ZnScBi (P4/nmm)

This crystal was modelled from MgHfBi (P4/nmm; itself a constructed crystal) by replacing Hf by Sc, then replacing Mg by Zn.

How was it computed?
We optimised the atoms and lattice with plane-wave r2SCAN in VASP, keeping the symmetry. We then ran the hybrid HSE06 (VASP) on the result. For comparison we relaxed it with PBEsol (VASP) and the machine-learned potential MACE-MPA-0.

Computing times, on virtual CPUs of a shared Intel Xeon server
Method | k-points | One run
r2SCAN (VASP) | 9×9×6 | not given
r2SCAN (GPAW) | 9×9×6 | 2.6 min on 8 CPUs
PBEsol (VASP) | 9×9×6 | not given
SCAN (VASP) | 9×9×6 | not given
HSE06 (VASP) | 8×8×6 | not given
MACE-MPA-0 | n/a | under 1 s on 1 CPU
One run is the wall time to compute the 6-atom cell from scratch, at fixed geometry with those k-points, plus any analysis of its bands, orbitals and charges, which differs between methods. HSE06 (VASP) takes its exact exchange from every second k-point along each axis.

HSE06 tends to make a metal's bands too wide and its moments too large, so a GGA is often nearer to measurement. The density of states is a broadened average over interpolated bands, and can be 20% or more from the value at the Fermi level itself.

Where are the atoms?
The crystal is tetragonal (P4/nmm). Its primitive cell in fractional coordinates:
a, b, c = 4.607, 4.607, 6.676 Å; α, β, γ = 90°, 90°, 90°
Zn 0.5 0 0.2769
Zn 0 0.5 0.7231
Sc 0 0 0
Sc 0.5 0.5 0
Bi 0.5 0 0.6969
Bi 0 0.5 0.3031

What does the calculation predict?
Property | Method and value
Formation energy (eV/atom) | r2SCAN gives −0.383, PBEsol gives −0.349, MACE-MPA-0 gives −0.322
Volume per atom (Å³) | r2SCAN gives 23.62, PBEsol gives 22.70, MACE-MPA-0 gives 23.52
Bulk modulus (GPa) | MACE-MPA-0 gives 32
Density of states at E_F (states/eV per atom) | r2SCAN gives 0.47, HSE06 gives 0.25, PBEsol gives 0.61
Highest phonon at Γ (cm⁻¹) | MACE-MPA-0 gives 179

It has no band gap in r2SCAN, and the states at the Fermi level are mainly Sc d. It has none in HSE06 either. VdW-DF2 in the program VASP disagrees on the volume per atom, giving 26.88 Å³.

What is known of its stability?
At 0 K, vdW-DF2 in the program VASP finds no imaginary vibration at the zone centre.